Relaxed structures from a DFT study of an adlayer of CN on Al/Ni-terminated NiAl(110)

They can include metastable forms and reference structures, such as a clean host or a free molecule. Learned potentials proposed many of the starting structures, and made any amorphous part.

A slab (Al32CNNi32), relaxed in rev-vdW-DF2 with the first 32 atoms held:
66
Lattice="9.9787 0 0 -3.3262 9.408 0 0 0 22.5" pbc="T T F"
Ni 0 0 6
Al 2.495 0 6
Ni 4.989 0 6
Al 7.484 0 6
Al -0.832 2.352 6
Ni 1.663 2.352 6
Al 4.158 2.352 6
Ni 6.652 2.352 6
Ni -1.663 4.704 6
Al 0.832 4.704 6
Ni 3.326 4.704 6
Al 5.821 4.704 6
Al -2.495 7.056 6
Ni 0 7.056 6
Al 2.495 7.056 6
Ni 4.989 7.056 6
Al 0.832 1.176 8.037
Ni 3.326 1.176 8.037
Al 5.821 1.176 8.037
Ni 8.316 1.176 8.037
Ni 0 3.528 8.037
Al 2.495 3.528 8.037
Ni 4.989 3.528 8.037
Al 7.484 3.528 8.037
Al -0.832 5.88 8.037
Ni 1.663 5.88 8.037
Al 4.158 5.88 8.037
Ni 6.653 5.88 8.037
Ni -1.663 8.232 8.037
Al 0.832 8.232 8.037
Ni 3.326 8.232 8.037
Al 5.821 8.232 8.037
Al 2.49 0.007 10.046
Al 4.16 2.34 10.04
Al -0.815 2.38 10.024
Ni 1.676 2.35 10.015
Al 0.828 4.709 10.041
Ni 3.327 4.678 10.014
Al 5.81 4.705 10.035
Ni 8.3 4.725 10.018
Al 2.483 7.035 10.046
Al -2.498 7.065 10.035
Ni -0.025 7.058 10.012
Al 7.481 0.003 10.124
Ni 6.654 2.342 10.062
Ni 4.994 7.087 10.081
Ni 1.688 9.392 10.092
Ni 6.611 9.406 10.102
Ni 6.637 5.883 11.94
Ni 3.329 1.187 11.979
Ni 8.419 1.432 12.039
Ni 4.981 3.516 11.96
Ni 0.014 3.577 11.973
Ni 1.621 5.836 11.98
Ni -1.671 8.247 11.963
Al 4.135 5.817 12.124
Ni 3.091 8.056 12.082
Al 0.872 1.212 12.156
Al 5.793 1.214 12.17
Al 2.488 3.526 12.172
Al 7.47 3.625 12.158
Al -0.853 5.894 12.173
Al 0.732 8.206 12.168
Al 5.916 8.173 12.234
C 7.371 0.171 13.032
N 4.504 8.528 13.551

A slab (Al32CNNi32), relaxed in rev-vdW-DF2 with the first 32 atoms held:
66
Lattice="9.9787 0 0 -3.3262 9.408 0 0 0 22.5" pbc="T T F"
Ni 0 0 6
Al 2.495 0 6
Ni 4.989 0 6
Al 7.484 0 6
Al -0.832 2.352 6
Ni 1.663 2.352 6
Al 4.158 2.352 6
Ni 6.652 2.352 6
Ni -1.663 4.704 6
Al 0.832 4.704 6
Ni 3.326 4.704 6
Al 5.821 4.704 6
Al -2.495 7.056 6
Ni 0 7.056 6
Al 2.495 7.056 6
Ni 4.989 7.056 6
Al 0.832 1.176 8.037
Ni 3.326 1.176 8.037
Al 5.821 1.176 8.037
Ni 8.316 1.176 8.037
Ni 0 3.528 8.037
Al 2.495 3.528 8.037
Ni 4.989 3.528 8.037
Al 7.484 3.528 8.037
Al -0.832 5.88 8.037
Ni 1.663 5.88 8.037
Al 4.158 5.88 8.037
Ni 6.653 5.88 8.037
Ni -1.663 8.232 8.037
Al 0.832 8.232 8.037
Ni 3.326 8.232 8.037
Al 5.821 8.232 8.037
Ni 5.005 0.002 10.019
Al 7.482 0.002 10.043
Ni 6.656 2.337 10.019
Al -0.828 2.353 10.035
Ni 1.665 2.361 10.021
Al 0.84 4.698 10.045
Ni 3.318 4.698 10.021
Al 2.495 7.052 10.035
Al 2.504 0.01 10.054
Al 4.159 2.351 10.052
Ni -1.659 4.73 10.08
Al 5.814 4.692 10.054
Ni -0.023 7.044 10.08
Al -2.494 7.056 10.059
Ni 5.014 7.063 10.078
Ni 6.654 9.383 10.077
Ni 3.352 1.199 11.984
Ni 8.312 1.202 11.957
Ni 0.014 3.5 11.964
Ni 4.976 3.496 11.985
Ni 6.611 5.8 11.994
Ni 1.694 5.876 11.964
Ni 3.3 8.226 11.957
Ni -1.6 8.299 11.995
Al 0.847 1.2 12.139
Al 7.481 3.485 12.132
Al 4.14 5.858 12.138
Al 0.871 8.249 12.132
Al 5.825 1.173 12.173
Al 2.5 3.524 12.175
Al -0.707 5.792 12.216
Al 5.697 8.32 12.201
C 7.049 7.364 13.3
N -1.932 6.658 13.486

A slab (Al32CNNi32), relaxed in rev-vdW-DF2 with the first 32 atoms held:
66
Lattice="9.9787 0 0 -3.3262 9.408 0 0 0 22.5" pbc="T T F"
Ni 0 0 6
Al 2.495 0 6
Ni 4.989 0 6
Al 7.484 0 6
Al -0.832 2.352 6
Ni 1.663 2.352 6
Al 4.158 2.352 6
Ni 6.652 2.352 6
Ni -1.663 4.704 6
Al 0.832 4.704 6
Ni 3.326 4.704 6
Al 5.821 4.704 6
Al -2.495 7.056 6
Ni 0 7.056 6
Al 2.495 7.056 6
Ni 4.989 7.056 6
Al 0.832 1.176 8.037
Ni 3.326 1.176 8.037
Al 5.821 1.176 8.037
Ni 8.316 1.176 8.037
Ni 0 3.528 8.037
Al 2.495 3.528 8.037
Ni 4.989 3.528 8.037
Al 7.484 3.528 8.037
Al -0.832 5.88 8.037
Ni 1.663 5.88 8.037
Al 4.158 5.88 8.037
Ni 6.653 5.88 8.037
Ni -1.663 8.232 8.037
Al 0.832 8.232 8.037
Ni 3.326 8.232 8.037
Al 5.821 8.232 8.037
Al 7.481 0.007 10.046
Al 9.15 2.34 10.04
Al 4.175 2.379 10.024
Ni 6.665 2.35 10.016
Al 0.821 4.704 10.035
Ni 3.312 4.725 10.018
Al 5.817 4.708 10.041
Ni 8.317 4.677 10.014
Al 7.473 7.034 10.046
Al 2.493 7.065 10.036
Ni 4.965 7.058 10.012
Al 2.493 0.002 10.124
Ni 1.666 2.341 10.062
Ni 0.006 7.087 10.081
Ni -3.299 9.392 10.09
Ni 1.624 9.405 10.102
Ni 1.65 5.882 11.939
Ni 8.32 1.186 11.979
Ni 3.432 1.431 12.04
Ni -0.007 3.515 11.961
Ni 5.004 3.576 11.973
Ni 6.612 5.835 11.98
Ni 3.322 8.247 11.963
Al -0.852 5.817 12.125
Ni -1.895 8.057 12.079
Al 0.804 1.212 12.17
Al 5.862 1.212 12.157
Al 7.479 3.525 12.173
Al 2.481 3.624 12.158
Al 4.138 5.893 12.173
Al 0.93 8.171 12.233
Al 5.724 8.206 12.169
C 2.386 0.168 13.031
N -0.48 8.525 13.55

A slab (Al32C3N3Ni32), relaxed in rev-vdW-DF2 with the first 32 atoms held:
70
Lattice="9.9787 0 0 -3.3262 9.408 0 0 0 22.5" pbc="T T F"
Ni 0 0 6
Al 2.495 0 6
Ni 4.989 0 6
Al 7.484 0 6
Al -0.832 2.352 6
Ni 1.663 2.352 6
Al 4.158 2.352 6
Ni 6.652 2.352 6
Ni -1.663 4.704 6
Al 0.832 4.704 6
Ni 3.326 4.704 6
Al 5.821 4.704 6
Al -2.495 7.056 6
Ni 0 7.056 6
Al 2.495 7.056 6
Ni 4.989 7.056 6
Al 0.832 1.176 8.037
Ni 3.326 1.176 8.037
Al 5.821 1.176 8.037
Ni 8.316 1.176 8.037
Ni 0 3.528 8.037
Al 2.495 3.528 8.037
Ni 4.989 3.528 8.037
Al 7.484 3.528 8.037
Al -0.832 5.88 8.037
Ni 1.663 5.88 8.037
Al 4.158 5.88 8.037
Ni 6.653 5.88 8.037
Ni -1.663 8.232 8.037
Al 0.832 8.232 8.037
Ni 3.326 8.232 8.037
Al 5.821 8.232 8.037
Ni 1.701 2.349 10.045
Al -0.812 2.356 10.025
Al 4.171 2.36 10.035
Al 0.834 4.701 10.002
Ni 3.357 4.7 10.043
Ni 8.291 4.691 10.046
Al 2.495 7.045 10.035
Al -0.83 9.395 10.046
Ni 0 0.016 10.083
Al 7.468 0.002 10.057
Ni 6.675 2.348 10.136
Al 5.835 4.701 10.051
Ni -0.012 7.067 10.061
Ni 4.98 7.059 10.096
Al 7.479 7.054 10.059
Ni 1.649 9.39 10.127
Ni 0.053 3.568 11.943
Ni 1.623 5.809 11.943
Ni 8.447 1.18 12.025
Ni 3.246 1.274 12.007
Ni 4.909 3.552 12
Ni 3.308 8.126 12.013
Ni -1.728 8.213 12.016
Al 0.838 1.245 12.116
Al 5.67 1.238 12.123
Al -0.846 5.843 12.109
Al 4.077 5.886 12.146
Ni 6.599 5.939 12.067
Al 5.834 8.238 12.13
Al 7.633 3.447 12.157
Al 2.477 3.576 12.188
Al 0.888 8.074 12.156
C 2.912 0.066 13.323
C 7.395 0.364 13.272
C 6.214 4.693 13.342
N 6.277 0.097 13.704
N 6.291 3.547 13.766
N -0.325 8.364 13.822

A slab (Al32C3N3Ni32), relaxed in rev-vdW-DF2 with the first 32 atoms held:
70
Lattice="9.9787 0 0 -3.3262 9.408 0 0 0 22.5" pbc="T T F"
Ni 0 0 6
Al 2.495 0 6
Ni 4.989 0 6
Al 7.484 0 6
Al -0.832 2.352 6
Ni 1.663 2.352 6
Al 4.158 2.352 6
Ni 6.652 2.352 6
Ni -1.663 4.704 6
Al 0.832 4.704 6
Ni 3.326 4.704 6
Al 5.821 4.704 6
Al -2.495 7.056 6
Ni 0 7.056 6
Al 2.495 7.056 6
Ni 4.989 7.056 6
Al 0.832 1.176 8.037
Ni 3.326 1.176 8.037
Al 5.821 1.176 8.037
Ni 8.316 1.176 8.037
Ni 0 3.528 8.037
Al 2.495 3.528 8.037
Ni 4.989 3.528 8.037
Al 7.484 3.528 8.037
Al -0.832 5.88 8.037
Ni 1.663 5.88 8.037
Al 4.158 5.88 8.037
Ni 6.653 5.88 8.037
Ni -1.663 8.232 8.037
Al 0.832 8.232 8.037
Ni 3.326 8.232 8.037
Al 5.821 8.232 8.037
Al 2.493 0.004 10.024
Al -0.831 2.347 10.034
Ni 6.676 2.332 10.044
Al 4.165 2.353 10.032
Al 0.833 4.713 10.025
Al 5.817 4.692 10.003
Al -2.492 7.049 10.03
Al 4.167 9.397 10.045
Ni 4.988 0.001 10.098
Ni 1.673 2.361 10.122
Ni -1.643 4.706 10.057
Ni 3.305 4.697 10.054
Ni -0.002 7.062 10.14
Al 2.509 7.06 10.056
Ni 4.994 7.07 10.07
Ni 6.647 9.389 10.127
Ni 6.616 5.805 11.933
Ni 3.358 1.2 11.974
Ni 8.236 1.25 12.034
Ni -0.054 3.533 11.957
Ni 5.026 3.558 11.951
Ni 1.693 5.9 11.983
Ni -1.678 8.203 11.968
Ni 3.321 8.231 12.022
Al 0.711 1.247 12.135
Al 5.789 1.24 12.103
Al 7.442 3.551 12.146
Al 4.169 5.849 12.122
Al 2.627 3.486 12.18
Al -0.957 5.904 12.181
Al 5.908 8.076 12.177
Al 0.925 8.208 12.186
C 2.015 0.331 13.35
C 1.26 4.367 13.346
C 7.945 0.055 13.373
N 0.288 5.11 13.519
N -0.324 9.016 13.521
N 4.734 8.37 13.9

A slab (Al32C3N3Ni32), relaxed in rev-vdW-DF2 with the first 32 atoms held:
70
Lattice="9.9787 0 0 -3.3262 9.408 0 0 0 22.5" pbc="T T F"
Ni 0 0 6
Al 2.495 0 6
Ni 4.989 0 6
Al 7.484 0 6
Al -0.832 2.352 6
Ni 1.663 2.352 6
Al 4.158 2.352 6
Ni 6.652 2.352 6
Ni -1.663 4.704 6
Al 0.832 4.704 6
Ni 3.326 4.704 6
Al 5.821 4.704 6
Al -2.495 7.056 6
Ni 0 7.056 6
Al 2.495 7.056 6
Ni 4.989 7.056 6
Al 0.832 1.176 8.037
Ni 3.326 1.176 8.037
Al 5.821 1.176 8.037
Ni 8.316 1.176 8.037
Ni 0 3.528 8.037
Al 2.495 3.528 8.037
Ni 4.989 3.528 8.037
Al 7.484 3.528 8.037
Al -0.832 5.88 8.037
Ni 1.663 5.88 8.037
Al 4.158 5.88 8.037
Ni 6.653 5.88 8.037
Ni -1.663 8.232 8.037
Al 0.832 8.232 8.037
Ni 3.326 8.232 8.037
Al 5.821 8.232 8.037
Al 2.492 0.008 9.995
Ni 9.96 0.019 10.039
Al -0.817 2.361 10.026
Ni 1.661 2.383 10.049
Al 4.163 2.36 10.039
Al 0.829 4.72 10.043
Al 7.466 7.062 10.032
Al 4.145 9.394 10.05
Ni 5.008 0.006 10.056
Ni 6.658 2.33 10.131
Ni -1.66 4.718 10.138
Ni 3.338 4.695 10.077
Al 5.838 4.689 10.056
Ni -0.019 7.033 10.058
Al 2.481 7.046 10.067
Ni 4.984 7.042 10.098
Ni 3.285 1.134 11.93
Ni -1.655 8.306 11.922
Ni 8.462 1.126 11.994
Ni 0.104 3.466 12.02
Ni 4.942 3.508 12.021
Ni 1.67 5.867 12.035
Ni 6.6 5.964 12.049
Ni 3.31 8.15 12.029
Al 7.633 3.396 12.116
Al 2.559 3.471 12.143
Al 4.101 5.883 12.15
Al 0.796 8.24 12.096
Al 5.875 8.237 12.116
Al 0.899 1.158 12.174
Al 5.665 1.192 12.159
Al -0.952 6.034 12.166
C 7.431 0.39 13.298
C 6.282 4.711 13.328
C 0.337 4.658 13.37
N 6.346 0.113 13.79
N 6.401 3.57 13.756
N 0.199 5.753 13.886

A slab (Al32C3N3Ni32), relaxed in rev-vdW-DF2 with the first 32 atoms held:
70
Lattice="9.9787 0 0 -3.3262 9.408 0 0 0 22.5" pbc="T T F"
Ni 0 0 6
Al 2.495 0 6
Ni 4.989 0 6
Al 7.484 0 6
Al -0.832 2.352 6
Ni 1.663 2.352 6
Al 4.158 2.352 6
Ni 6.652 2.352 6
Ni -1.663 4.704 6
Al 0.832 4.704 6
Ni 3.326 4.704 6
Al 5.821 4.704 6
Al -2.495 7.056 6
Ni 0 7.056 6
Al 2.495 7.056 6
Ni 4.989 7.056 6
Al 0.832 1.176 8.037
Ni 3.326 1.176 8.037
Al 5.821 1.176 8.037
Ni 8.316 1.176 8.037
Ni 0 3.528 8.037
Al 2.495 3.528 8.037
Ni 4.989 3.528 8.037
Al 7.484 3.528 8.037
Al -0.832 5.88 8.037
Ni 1.663 5.88 8.037
Al 4.158 5.88 8.037
Ni 6.653 5.88 8.037
Ni -1.663 8.232 8.037
Al 0.832 8.232 8.037
Ni 3.326 8.232 8.037
Al 5.821 8.232 8.037
Al 2.503 -0.001 10.041
Al 7.493 0.013 10.031
Ni 1.687 2.334 10.039
Al 4.168 2.34 10.05
Al -0.828 2.359 10.011
Al 0.83 4.687 10.033
Al 5.826 4.702 10.041
Al 2.491 7.047 10.024
Al 7.481 7.056 10.02
Ni 5.01 0.002 10.127
Ni 6.632 2.352 10.062
Ni -1.669 4.722 10.059
Ni 3.33 4.698 10.104
Ni -0.005 7.031 10.118
Ni 4.991 7.082 10.128
Ni -3.317 9.398 10.065
Ni 3.238 1.178 12.017
Ni 8.36 1.242 11.951
Ni -0.026 3.475 11.966
Ni 4.957 3.579 12.039
Ni 1.649 5.811 11.971
Ni 6.647 5.855 11.973
Ni 3.358 8.25 11.956
Ni -1.684 8.271 11.96
Al 2.42 3.513 12.107
Al 7.489 3.52 12.134
Al 0.73 8.289 12.133
Al 5.963 1.123 12.17
Al 0.815 1.207 12.16
Al -0.751 5.76 12.18
Al 4.211 5.847 12.154
Al 5.762 8.356 12.188
C 4.529 2.366 13.331
C -2.034 6.757 13.35
C 2.03 7.376 13.343
N 3.037 6.689 13.527
N 6.916 7.422 13.52
N 4.603 1.234 13.792

A slab (Al32C4N4Ni32), relaxed in rev-vdW-DF2 with the first 32 atoms held:
72
Lattice="9.9787 0 0 -3.3262 9.408 0 0 0 22.5" pbc="T T F"
Ni 0 0 6
Al 2.495 0 6
Ni 4.989 0 6
Al 7.484 0 6
Al -0.832 2.352 6
Ni 1.663 2.352 6
Al 4.158 2.352 6
Ni 6.652 2.352 6
Ni -1.663 4.704 6
Al 0.832 4.704 6
Ni 3.326 4.704 6
Al 5.821 4.704 6
Al -2.495 7.056 6
Ni 0 7.056 6
Al 2.495 7.056 6
Ni 4.989 7.056 6
Al 0.832 1.176 8.037
Ni 3.326 1.176 8.037
Al 5.821 1.176 8.037
Ni 8.316 1.176 8.037
Ni 0 3.528 8.037
Al 2.495 3.528 8.037
Ni 4.989 3.528 8.037
Al 7.484 3.528 8.037
Al -0.832 5.88 8.037
Ni 1.663 5.88 8.037
Al 4.158 5.88 8.037
Ni 6.653 5.88 8.037
Ni -1.663 8.232 8.037
Al 0.832 8.232 8.037
Ni 3.326 8.232 8.037
Al 5.821 8.232 8.037
Al 7.474 0.005 10.031
Al -0.821 2.352 10.036
Al 4.156 2.361 10.036
Al 0.821 4.709 10.031
Al 5.83 4.695 10.031
Al -2.497 7.065 10.036
Al 2.505 7.056 10.036
Al -0.823 9.399 10.031
Ni 0.004 0.017 10.077
Ni 6.647 2.34 10.115
Ni 1.679 2.361 10.077
Ni 3.33 4.721 10.077
Ni 8.307 4.694 10.115
Ni -0.005 7.044 10.114
Ni 5.005 7.065 10.077
Ni 1.654 9.398 10.115
Ni 8.406 1.113 12.025
Ni 3.238 1.239 12.026
Ni 0.034 3.488 11.995
Ni 4.942 3.545 11.995
Ni 1.753 5.816 12.026
Ni 6.564 5.943 12.026
Ni -1.711 8.249 11.995
Ni 3.36 8.192 11.995
Al 0.818 1.215 12.13
Al 5.658 1.222 12.123
Al 7.584 3.389 12.123
Al 2.537 3.527 12.129
Al -0.994 5.926 12.123
Al 4.144 5.919 12.13
Al 0.931 8.093 12.123
Al 5.864 8.231 12.129
C 2.931 0.015 13.339
C 7.355 0.416 13.339
C 6.257 4.719 13.339
C 0.702 5.12 13.34
N 6.25 0.14 13.781
N 6.365 3.586 13.781
N -0.403 4.845 13.783
N -0.287 8.29 13.781

A slab (Al32C4N4Ni32), relaxed in rev-vdW-DF2 with the first 32 atoms held:
72
Lattice="9.9787 0 0 -3.3262 9.408 0 0 0 22.5" pbc="T T F"
Ni 0 0 6
Al 2.495 0 6
Ni 4.989 0 6
Al 7.484 0 6
Al -0.832 2.352 6
Ni 1.663 2.352 6
Al 4.158 2.352 6
Ni 6.652 2.352 6
Ni -1.663 4.704 6
Al 0.832 4.704 6
Ni 3.326 4.704 6
Al 5.821 4.704 6
Al -2.495 7.056 6
Ni 0 7.056 6
Al 2.495 7.056 6
Ni 4.989 7.056 6
Al 0.832 1.176 8.037
Ni 3.326 1.176 8.037
Al 5.821 1.176 8.037
Ni 8.316 1.176 8.037
Ni 0 3.528 8.037
Al 2.495 3.528 8.037
Ni 4.989 3.528 8.037
Al 7.484 3.528 8.037
Al -0.832 5.88 8.037
Ni 1.663 5.88 8.037
Al 4.158 5.88 8.037
Ni 6.653 5.88 8.037
Ni -1.663 8.232 8.037
Al 0.832 8.232 8.037
Ni 3.326 8.232 8.037
Al 5.821 8.232 8.037
Al 7.481 0.002 10.028
Al -0.831 2.352 10.012
Al 4.16 2.352 10.012
Al 0.828 4.706 10.029
Al 5.825 4.7 10.028
Al -2.494 7.055 10.012
Al 2.495 7.056 10.011
Al -0.826 9.406 10.029
Ni 0.001 0 10.112
Ni 4.99 -0.001 10.112
Ni 1.663 2.351 10.112
Ni 6.653 2.351 10.112
Ni -1.663 4.703 10.111
Ni 3.328 4.703 10.112
Ni 0 7.056 10.112
Ni 4.99 7.055 10.112
Ni 3.312 1.176 11.969
Ni 8.322 1.159 11.969
Ni 0.019 3.528 11.969
Ni 4.985 3.543 11.969
Ni 1.669 5.863 11.968
Ni 6.637 5.878 11.969
Ni -1.667 8.249 11.969
Ni 3.345 8.231 11.969
Al 0.893 1.133 12.146
Al 2.437 3.569 12.146
Al 4.218 5.837 12.146
Al 5.763 8.273 12.145
Al 5.912 1.111 12.155
Al 7.396 3.59 12.154
Al -0.741 5.815 12.153
Al 0.741 8.295 12.154
C 4.606 2.035 13.375
C 8.703 2.667 13.373
C -2.047 6.74 13.373
C 2.049 7.371 13.373
N -0.278 1.961 13.554
N 3.607 2.741 13.556
N 3.047 6.665 13.555
N 6.934 7.446 13.555

A slab (Al32C4N4Ni32), relaxed in rev-vdW-DF2 with the first 32 atoms held:
72
Lattice="9.9787 0 0 -3.3262 9.408 0 0 0 22.5" pbc="T T F"
Ni 0 0 6
Al 2.495 0 6
Ni 4.989 0 6
Al 7.484 0 6
Al -0.832 2.352 6
Ni 1.663 2.352 6
Al 4.158 2.352 6
Ni 6.652 2.352 6
Ni -1.663 4.704 6
Al 0.832 4.704 6
Ni 3.326 4.704 6
Al 5.821 4.704 6
Al -2.495 7.056 6
Ni 0 7.056 6
Al 2.495 7.056 6
Ni 4.989 7.056 6
Al 0.832 1.176 8.037
Ni 3.326 1.176 8.037
Al 5.821 1.176 8.037
Ni 8.316 1.176 8.037
Ni 0 3.528 8.037
Al 2.495 3.528 8.037
Ni 4.989 3.528 8.037
Al 7.484 3.528 8.037
Al -0.832 5.88 8.037
Ni 1.663 5.88 8.037
Al 4.158 5.88 8.037
Ni 6.653 5.88 8.037
Ni -1.663 8.232 8.037
Al 0.832 8.232 8.037
Ni 3.326 8.232 8.037
Al 5.821 8.232 8.037
Al 7.469 0.001 10.033
Al -0.816 2.339 10.026
Al 4.171 2.367 10.041
Al 0.832 4.701 10.001
Al 5.838 4.7 10.03
Al 2.502 7.061 10.036
Al 7.481 7.05 10.042
Al -0.828 9.398 10.031
Ni 4.979 0.005 10.122
Ni 6.654 2.34 10.122
Ni 1.706 2.377 10.104
Ni 3.329 4.706 10.092
Ni 8.318 4.686 10.107
Ni -0.007 7.046 10.109
Ni 5.001 7.059 10.077
Ni 6.647 9.402 10.07
Ni 8.414 1.101 12.025
Ni 3.254 1.244 12.02
Ni 0.028 3.502 11.951
Ni 4.988 3.571 12.002
Ni 1.67 5.849 11.95
Ni -1.727 8.231 11.999
Ni 3.348 8.196 12.007
Al 0.824 1.188 12.082
Al 5.67 1.234 12.137
Al 7.605 3.385 12.126
Al -0.963 5.927 12.132
Al 4.118 5.926 12.108
Ni 6.574 5.918 12.052
Al 0.915 8.123 12.122
Al 5.853 8.211 12.134
Al 2.594 3.523 12.227
C 2.912 0.031 13.337
C 7.367 0.407 13.344
C 6.324 4.707 13.388
C 0.332 5.032 13.361
N 1.333 4.333 13.546
N 6.261 0.144 13.792
N 6.442 3.585 13.849
N -0.32 8.309 13.79

A slab (Al32C4N4Ni32), relaxed in rev-vdW-DF2 with the first 32 atoms held:
72
Lattice="9.9787 0 0 -3.3262 9.408 0 0 0 22.5" pbc="T T F"
Ni 0 0 6
Al 2.495 0 6
Ni 4.989 0 6
Al 7.484 0 6
Al -0.832 2.352 6
Ni 1.663 2.352 6
Al 4.158 2.352 6
Ni 6.652 2.352 6
Ni -1.663 4.704 6
Al 0.832 4.704 6
Ni 3.326 4.704 6
Al 5.821 4.704 6
Al -2.495 7.056 6
Ni 0 7.056 6
Al 2.495 7.056 6
Ni 4.989 7.056 6
Al 0.832 1.176 8.037
Ni 3.326 1.176 8.037
Al 5.821 1.176 8.037
Ni 8.316 1.176 8.037
Ni 0 3.528 8.037
Al 2.495 3.528 8.037
Ni 4.989 3.528 8.037
Al 7.484 3.528 8.037
Al -0.832 5.88 8.037
Ni 1.663 5.88 8.037
Al 4.158 5.88 8.037
Ni 6.653 5.88 8.037
Ni -1.663 8.232 8.037
Al 0.832 8.232 8.037
Ni 3.326 8.232 8.037
Al 5.821 8.232 8.037
Al 2.495 0.005 10.013
Al 7.481 0.002 10.013
Al 4.157 2.354 10.029
Al 9.142 2.356 10.027
Al 0.829 4.706 10.011
Al 5.816 4.702 10.012
Al 2.489 7.06 10.027
Al 7.482 7.057 10.025
Ni 0.001 0.004 10.108
Ni 4.99 0.004 10.115
Ni 1.654 2.353 10.115
Ni 6.649 2.35 10.115
Ni 3.322 4.712 10.115
Ni 8.312 4.712 10.107
Ni -0.009 7.057 10.107
Ni 4.986 7.053 10.108
Ni 3.321 1.204 11.974
Ni 8.311 1.195 11.97
Ni -0.003 3.517 11.967
Ni 4.963 3.526 11.974
Ni 1.673 5.887 11.968
Ni 6.64 5.897 11.965
Ni -1.683 8.235 11.965
Ni 3.306 8.229 11.969
Al 2.545 3.493 12.147
Al 7.563 3.487 12.142
Al 0.896 8.171 12.141
Al 5.882 8.189 12.129
Al 0.749 1.221 12.156
Al 5.735 1.237 12.169
Al -0.928 5.948 12.151
Al 4.088 5.943 12.157
C 6.255 4.391 13.373
C 0.376 5.026 13.374
C -0.394 9.104 13.371
C 4.592 9.1 13.373
N 1.933 0.398 13.559
N 6.922 0.397 13.56
N 1.372 4.321 13.56
N 5.259 5.099 13.558

A slab (Al32C6N6Ni32), relaxed in rev-vdW-DF2 with the first 32 atoms held:
76
Lattice="9.9787 0 0 -3.3262 9.408 0 0 0 22.5" pbc="T T F"
Ni 0 0 6
Al 2.495 0 6
Ni 4.989 0 6
Al 7.484 0 6
Al -0.832 2.352 6
Ni 1.663 2.352 6
Al 4.158 2.352 6
Ni 6.652 2.352 6
Ni -1.663 4.704 6
Al 0.832 4.704 6
Ni 3.326 4.704 6
Al 5.821 4.704 6
Al -2.495 7.056 6
Ni 0 7.056 6
Al 2.495 7.056 6
Ni 4.989 7.056 6
Al 0.832 1.176 8.037
Ni 3.326 1.176 8.037
Al 5.821 1.176 8.037
Ni 8.316 1.176 8.037
Ni 0 3.528 8.037
Al 2.495 3.528 8.037
Ni 4.989 3.528 8.037
Al 7.484 3.528 8.037
Al -0.832 5.88 8.037
Ni 1.663 5.88 8.037
Al 4.158 5.88 8.037
Ni 6.653 5.88 8.037
Ni -1.663 8.232 8.037
Al 0.832 8.232 8.037
Ni 3.326 8.232 8.037
Al 5.821 8.232 8.037
Al 7.46 0.009 10.009
Al -0.832 2.353 9.984
Al 0.854 4.698 10.006
Al 5.797 4.714 10.009
Al -2.495 7.057 9.984
Al -0.809 9.402 10.006
Ni 0.001 0.004 10.105
Al 4.156 2.349 10.052
Ni -1.662 4.708 10.105
Al 2.493 7.053 10.052
Ni 6.628 2.343 10.154
Ni 1.682 2.356 10.162
Ni 3.327 4.701 10.169
Ni 4.965 7.047 10.155
Ni 0.019 7.06 10.162
Ni 1.664 9.405 10.169
Ni 8.332 1.179 11.9
Ni 0.001 3.528 11.895
Ni 6.669 5.883 11.9
Ni -1.662 8.232 11.894
Ni 3.278 1.138 12.022
Ni 5.035 3.558 12.016
Ni 1.615 5.842 12.022
Ni 3.371 8.261 12.017
Al 0.881 1.125 12.132
Al 7.431 3.57 12.109
Al -0.782 5.829 12.132
Al 5.767 8.274 12.109
Al 5.729 1.28 12.231
Al 2.597 3.418 12.231
Al 4.066 5.984 12.232
Al 0.934 8.122 12.231
C 8.712 2.69 13.356
C 7.049 7.394 13.356
N -0.311 1.923 13.479
N -1.974 6.628 13.479
C 3.338 0.16 13.572
C 4.975 4.528 13.571
C 1.676 4.864 13.572
C 3.311 9.232 13.571
N 6.361 0.813 14.186
N 1.97 3.877 14.182
N 4.698 5.517 14.186
N 0.307 8.581 14.182

A slab (Al32C6N6Ni32), relaxed in rev-vdW-DF2 with the first 32 atoms held:
76
Lattice="9.9787 0 0 -3.3262 9.408 0 0 0 22.5" pbc="T T F"
Ni 0 0 6
Al 2.495 0 6
Ni 4.989 0 6
Al 7.484 0 6
Al -0.832 2.352 6
Ni 1.663 2.352 6
Al 4.158 2.352 6
Ni 6.652 2.352 6
Ni -1.663 4.704 6
Al 0.832 4.704 6
Ni 3.326 4.704 6
Al 5.821 4.704 6
Al -2.495 7.056 6
Ni 0 7.056 6
Al 2.495 7.056 6
Ni 4.989 7.056 6
Al 0.832 1.176 8.037
Ni 3.326 1.176 8.037
Al 5.821 1.176 8.037
Ni 8.316 1.176 8.037
Ni 0 3.528 8.037
Al 2.495 3.528 8.037
Ni 4.989 3.528 8.037
Al 7.484 3.528 8.037
Al -0.832 5.88 8.037
Ni 1.663 5.88 8.037
Al 4.158 5.88 8.037
Ni 6.653 5.88 8.037
Ni -1.663 8.232 8.037
Al 0.832 8.232 8.037
Ni 3.326 8.232 8.037
Al 5.821 8.232 8.037
Al 7.477 0.007 10.016
Al 4.151 2.367 10.025
Al 9.13 2.352 9.989
Al 0.845 4.69 10.012
Al 5.784 4.713 10.002
Al -2.497 7.073 10.004
Al 2.495 7.057 10.045
Al -0.816 9.4 9.999
Ni 5.006 0.011 10.131
Ni 6.628 2.343 10.138
Ni 8.305 4.709 10.102
Ni 0.007 7.047 10.147
Ni 0.033 0.024 10.175
Ni 1.633 2.331 10.186
Ni 3.317 4.716 10.155
Ni 4.963 7.053 10.161
Ni 3.363 1.18 11.925
Ni 8.305 1.179 11.923
Ni -0.04 3.526 11.909
Ni 6.635 5.866 11.888
Ni -1.627 8.243 11.941
Ni 5.006 3.543 12.017
Ni 1.605 5.857 12.021
Ni 3.377 8.268 12.039
Al 7.389 3.581 12.085
Al -0.798 5.837 12.128
Al 0.969 8.148 12.131
Al 5.768 8.266 12.127
Al 5.752 1.275 12.237
Al 2.577 3.448 12.173
Al 4.065 5.981 12.233
Al 0.843 1.172 12.272
C 8.618 2.727 13.371
C 7.002 7.303 13.365
C -0.213 9.119 13.384
N -0.414 1.966 13.546
N -2.035 6.526 13.509
N 2.118 0.405 13.557
C 4.92 4.497 13.579
C 1.638 4.849 13.556
C 3.164 9.17 13.625
N 1.926 3.841 14.135
N 4.637 5.479 14.202
N 6.151 0.722 14.253
